Relaxed crystal structures

CaY3Si4 (Pmmn), relaxed in r2SCAN:
{"group": "Pmmn", "origin": 2, "cell": {"a": 4.329, "b": 3.844, "c": 21.289}, "sites": [["Ca", "2a", 0.25, 0.25, 0.0557], ["Si", "2a", 0.75, 0.75, 0.0949], ["Si", "2b", 0.75, 0.25, 0.1672], ["Y", "2b", 0.25, 0.75, 0.1979], ["Y", "2b", 0.75, 0.25, 0.3064], ["Si", "2b", 0.25, 0.75, 0.3388], ["Si", "2a", 0.25, 0.25, 0.4138], ["Y", "2a", 0.75, 0.75, 0.4455]]}

BaY3Si4 (Pmmn), relaxed in r2SCAN:
{"group": "Pmmn", "origin": 2, "cell": {"a": 4.33, "b": 3.867, "c": 24.712}, "sites": [["Ba", "2a", 0.25, 0.25, 0.0928], ["Si", "2a", 0.75, 0.75, 0.155], ["Si", "2b", 0.75, 0.25, 0.2139], ["Y", "2b", 0.25, 0.75, 0.2387], ["Y", "2b", 0.75, 0.25, 0.3337], ["Si", "2b", 0.25, 0.75, 0.3609], ["Si", "2a", 0.25, 0.25, 0.4257], ["Y", "2a", 0.75, 0.75, 0.4529]]}

SrY3Si4 (Pmmn), relaxed in r2SCAN:
{"group": "Pmmn", "origin": 2, "cell": {"a": 4.365, "b": 3.873, "c": 21.851}, "sites": [["Sr", "2a", 0.25, 0.25, 0.06], ["Si", "2a", 0.75, 0.75, 0.1077], ["Si", "2b", 0.75, 0.25, 0.1768], ["Y", "2b", 0.25, 0.75, 0.2061], ["Y", "2b", 0.75, 0.25, 0.3121], ["Si", "2b", 0.25, 0.75, 0.3431], ["Si", "2a", 0.25, 0.25, 0.4163], ["Y", "2a", 0.75, 0.75, 0.4468]]}

SrY3Si4 (Pmmn), no spin, relaxed in r2SCAN:
{"group": "Pmmn", "origin": 2, "cell": {"a": 4.365, "b": 3.872, "c": 21.848}, "sites": [["Sr", "2a", 0.25, 0.25, 0.0599], ["Si", "2a", 0.75, 0.75, 0.1076], ["Si", "2b", 0.75, 0.25, 0.1767], ["Y", "2b", 0.25, 0.75, 0.206], ["Y", "2b", 0.75, 0.25, 0.3121], ["Si", "2b", 0.25, 0.75, 0.343], ["Si", "2a", 0.25, 0.25, 0.4163], ["Y", "2a", 0.75, 0.75, 0.4468]]}

SrY3Si4 (Pmmn), relaxed in PBEsol:
{"group": "Pmmn", "origin": 2, "cell": {"a": 4.305, "b": 3.836, "c": 21.615}, "sites": [["Sr", "2a", 0.25, 0.25, 0.0586], ["Si", "2a", 0.75, 0.75, 0.1067], ["Si", "2b", 0.75, 0.25, 0.1765], ["Y", "2b", 0.25, 0.75, 0.2056], ["Y", "2b", 0.75, 0.25, 0.312], ["Si", "2b", 0.25, 0.75, 0.3426], ["Si", "2a", 0.25, 0.25, 0.4164], ["Y", "2a", 0.75, 0.75, 0.4467]]}

NaY7Si8 (Pmmn), relaxed in r2SCAN:
{"group": "Pmmn", "origin": 2, "cell": {"a": 4.314, "b": 3.834, "c": 42.409}, "sites": [["Na", "2a", 0.25, 0.25, 0.0247], ["Si", "2a", 0.75, 0.75, 0.0497], ["Si", "2b", 0.75, 0.25, 0.0841], ["Y", "2b", 0.25, 0.75, 0.098], ["Y", "2b", 0.75, 0.25, 0.1541], ["Si", "2b", 0.25, 0.75, 0.17], ["Si", "2a", 0.25, 0.25, 0.2077], ["Y", "2a", 0.75, 0.75, 0.2238], ["Y", "2a", 0.25, 0.25, 0.2785], ["Si", "2a", 0.75, 0.75, 0.2945], ["Si", "2b", 0.75, 0.25, 0.3322], ["Y", "2b", 0.25, 0.75, 0.3483], ["Y", "2b", 0.75, 0.25, 0.4029], ["Si", "2b", 0.25, 0.75, 0.4189], ["Si", "2a", 0.25, 0.25, 0.4566], ["Y", "2a", 0.75, 0.75, 0.4727]]}

LiY7Si8 (Pmmn), relaxed in r2SCAN:
{"group": "Pmmn", "origin": 2, "cell": {"a": 4.29, "b": 3.829, "c": 41.676}, "sites": [["Li", "2a", 0.25, 0.25, 0.0235], ["Si", "2a", 0.75, 0.75, 0.0408], ["Si", "2b", 0.75, 0.25, 0.0759], ["Y", "2b", 0.25, 0.75, 0.0906], ["Y", "2b", 0.75, 0.25, 0.1475], ["Si", "2b", 0.25, 0.75, 0.1638], ["Si", "2a", 0.25, 0.25, 0.2021], ["Y", "2a", 0.75, 0.75, 0.2186], ["Y", "2a", 0.25, 0.25, 0.2742], ["Si", "2a", 0.75, 0.75, 0.2907], ["Si", "2b", 0.75, 0.25, 0.3289], ["Y", "2b", 0.25, 0.75, 0.3455], ["Y", "2b", 0.75, 0.25, 0.401], ["Si", "2b", 0.25, 0.75, 0.4174], ["Si", "2a", 0.25, 0.25, 0.4558], ["Y", "2a", 0.75, 0.75, 0.4722]]}

Y4Ga3Te (Cmcm), relaxed in r2SCAN:
{"group": "Cmcm", "cell": {"a": 4.35, "b": 44.988, "c": 4.124}, "sites": [["Ga", "4c", 0, 0.0177, 0.25], ["Y", "4c", 0, 0.4666, 0.25], ["Y", "4c", 0, 0.0864, 0.25], ["Ga", "4c", 0, 0.3973, 0.25], ["Ga", "4c", 0, 0.6393, 0.25], ["Y", "4c", 0, 0.8484, 0.25], ["Y", "4c", 0, 0.7063, 0.25], ["Te", "4c", 0, 0.7794, 0.25]]}

Y4Ga2SiSb (Cmcm), relaxed in r2SCAN:
{"group": "Cmcm", "cell": {"a": 4.375, "b": 44.735, "c": 4.078}, "sites": [["Ga", "4c", 0, 0.018, 0.25], ["Y", "4c", 0, 0.4665, 0.25], ["Y", "4c", 0, 0.0867, 0.25], ["Ga", "4c", 0, 0.3975, 0.25], ["Si", "4c", 0, 0.6388, 0.25], ["Y", "4c", 0, 0.8484, 0.25], ["Y", "4c", 0, 0.7121, 0.25], ["Sb", "4c", 0, 0.7818, 0.25]]}

NaLiY14Si16 (Pmm2), relaxed in r2SCAN:
{"group": "Pmm2", "cell": {"a": 4.303, "b": 3.831, "c": 42.119}, "sites": [["Na", "1a", 0, 0, 0.0226], ["Si", "1d", 0.5, 0.5, 0.046], ["Si", "1c", 0.5, 0, 0.0808], ["Y", "1b", 0, 0.5, 0.0951], ["Y", "1c", 0.5, 0, 0.1515], ["Si", "1b", 0, 0.5, 0.1675], ["Si", "1a", 0, 0, 0.2055], ["Y", "1d", 0.5, 0.5, 0.2217], ["Y", "1a", 0, 0, 0.2768], ["Si", "1d", 0.5, 0.5, 0.293], ["Si", "1c", 0.5, 0, 0.3309], ["Y", "1b", 0, 0.5, 0.3472], ["Y", "1c", 0.5, 0, 0.4021], ["Si", "1b", 0, 0.5, 0.4183], ["Si", "1a", 0, 0, 0.4563], ["Y", "1d", 0.5, 0.5, 0.4725], ["Y", "1a", 0, 0, 0.5275], ["Si", "1d", 0.5, 0.5, 0.5437], ["Si", "1c", 0.5, 0, 0.5816], ["Y", "1b", 0, 0.5, 0.5979], ["Y", "1c", 0.5, 0, 0.6528], ["Si", "1b", 0, 0.5, 0.6691], ["Si", "1a", 0, 0, 0.707], ["Y", "1d", 0.5, 0.5, 0.7232], ["Y", "1a", 0, 0, 0.7783], ["Si", "1d", 0.5, 0.5, 0.7946], ["Si", "1c", 0.5, 0, 0.8325], ["Y", "1b", 0, 0.5, 0.8485], ["Y", "1c", 0.5, 0, 0.905], ["Si", "1b", 0, 0.5, 0.919], ["Si", "1a", 0, 0, 0.9537], ["Li", "1d", 0.5, 0.5, 0.9733]]}

LiY7GeSi7 (Pmmn), no spin, relaxed in r2SCAN:
{"group": "Pmmn", "origin": 2, "cell": {"a": 4.286, "b": 3.838, "c": 41.76}, "sites": [["Li", "2a", 0.25, 0.25, 0.0244], ["Ge", "2a", 0.75, 0.75, 0.0397], ["Si", "2b", 0.75, 0.25, 0.0771], ["Y", "2b", 0.25, 0.75, 0.0916], ["Y", "2b", 0.75, 0.25, 0.1482], ["Si", "2b", 0.25, 0.75, 0.1645], ["Si", "2a", 0.25, 0.25, 0.2027], ["Y", "2a", 0.75, 0.75, 0.2192], ["Y", "2a", 0.25, 0.25, 0.2747], ["Si", "2a", 0.75, 0.75, 0.2911], ["Si", "2b", 0.75, 0.25, 0.3293], ["Y", "2b", 0.25, 0.75, 0.3458], ["Y", "2b", 0.75, 0.25, 0.4012], ["Si", "2b", 0.25, 0.75, 0.4176], ["Si", "2a", 0.25, 0.25, 0.4559], ["Y", "2a", 0.75, 0.75, 0.4723]]}

LiY7SnSi7 (Pmmn), relaxed in r2SCAN:
{"group": "Pmmn", "origin": 2, "cell": {"a": 4.284, "b": 3.864, "c": 42.365}, "sites": [["Li", "2a", 0.25, 0.25, 0.0287], ["Sn", "2a", 0.75, 0.75, 0.0401], ["Si", "2b", 0.75, 0.25, 0.0842], ["Y", "2b", 0.25, 0.75, 0.0981], ["Y", "2b", 0.75, 0.25, 0.1533], ["Si", "2b", 0.25, 0.75, 0.1696], ["Si", "2a", 0.25, 0.25, 0.2072], ["Y", "2a", 0.75, 0.75, 0.2233], ["Y", "2a", 0.25, 0.25, 0.2781], ["Si", "2a", 0.75, 0.75, 0.2942], ["Si", "2b", 0.75, 0.25, 0.3319], ["Y", "2b", 0.25, 0.75, 0.348], ["Y", "2b", 0.75, 0.25, 0.4027], ["Si", "2b", 0.25, 0.75, 0.4188], ["Si", "2a", 0.25, 0.25, 0.4565], ["Y", "2a", 0.75, 0.75, 0.4727]]}

Li2Y14SnSi15 (Pmm2), no spin, relaxed in r2SCAN:
{"group": "Pmm2", "cell": {"a": 4.287, "b": 3.845, "c": 42.08}, "sites": [["Li", "1a", 0, 0, 0.0226], ["Sn", "1d", 0.5, 0.5, 0.0408], ["Si", "1c", 0.5, 0, 0.0849], ["Y", "1b", 0, 0.5, 0.0983], ["Y", "1c", 0.5, 0, 0.1543], ["Si", "1b", 0, 0.5, 0.1706], ["Si", "1a", 0, 0, 0.2085], ["Y", "1d", 0.5, 0.5, 0.2247], ["Y", "1a", 0, 0, 0.2799], ["Si", "1d", 0.5, 0.5, 0.2962], ["Si", "1c", 0.5, 0, 0.3341], ["Y", "1b", 0, 0.5, 0.3504], ["Y", "1c", 0.5, 0, 0.4054], ["Si", "1b", 0, 0.5, 0.4217], ["Si", "1a", 0, 0, 0.4596], ["Y", "1d", 0.5, 0.5, 0.476], ["Y", "1a", 0, 0, 0.5309], ["Si", "1d", 0.5, 0.5, 0.5472], ["Si", "1c", 0.5, 0, 0.5852], ["Y", "1b", 0, 0.5, 0.6015], ["Y", "1c", 0.5, 0, 0.6564], ["Si", "1b", 0, 0.5, 0.6728], ["Si", "1a", 0, 0, 0.7107], ["Y", "1d", 0.5, 0.5, 0.727], ["Y", "1a", 0, 0, 0.7821], ["Si", "1d", 0.5, 0.5, 0.7984], ["Si", "1c", 0.5, 0, 0.8363], ["Y", "1b", 0, 0.5, 0.8524], ["Y", "1c", 0.5, 0, 0.9085], ["Si", "1b", 0, 0.5, 0.9235], ["Si", "1a", 0, 0, 0.9584], ["Li", "1d", 0.5, 0.5, 0.9729]]}

Li2Y14SnSi15 (Pmm2), relaxed in r2SCAN:
{"group": "Pmm2", "cell": {"a": 4.287, "b": 3.845, "c": 42.082}, "sites": [["Li", "1a", 0, 0, 0.0226], ["Sn", "1d", 0.5, 0.5, 0.0408], ["Si", "1c", 0.5, 0, 0.0849], ["Y", "1b", 0, 0.5, 0.0984], ["Y", "1c", 0.5, 0, 0.1543], ["Si", "1b", 0, 0.5, 0.1706], ["Si", "1a", 0, 0, 0.2085], ["Y", "1d", 0.5, 0.5, 0.2247], ["Y", "1a", 0, 0, 0.28], ["Si", "1d", 0.5, 0.5, 0.2962], ["Si", "1c", 0.5, 0, 0.3341], ["Y", "1b", 0, 0.5, 0.3504], ["Y", "1c", 0.5, 0, 0.4055], ["Si", "1b", 0, 0.5, 0.4217], ["Si", "1a", 0, 0, 0.4596], ["Y", "1d", 0.5, 0.5, 0.476], ["Y", "1a", 0, 0, 0.5309], ["Si", "1d", 0.5, 0.5, 0.5472], ["Si", "1c", 0.5, 0, 0.5852], ["Y", "1b", 0, 0.5, 0.6015], ["Y", "1c", 0.5, 0, 0.6565], ["Si", "1b", 0, 0.5, 0.6728], ["Si", "1a", 0, 0, 0.7107], ["Y", "1d", 0.5, 0.5, 0.727], ["Y", "1a", 0, 0, 0.7821], ["Si", "1d", 0.5, 0.5, 0.7984], ["Si", "1c", 0.5, 0, 0.8363], ["Y", "1b", 0, 0.5, 0.8524], ["Y", "1c", 0.5, 0, 0.9086], ["Si", "1b", 0, 0.5, 0.9235], ["Si", "1a", 0, 0, 0.9585], ["Li", "1d", 0.5, 0.5, 0.9729]]}
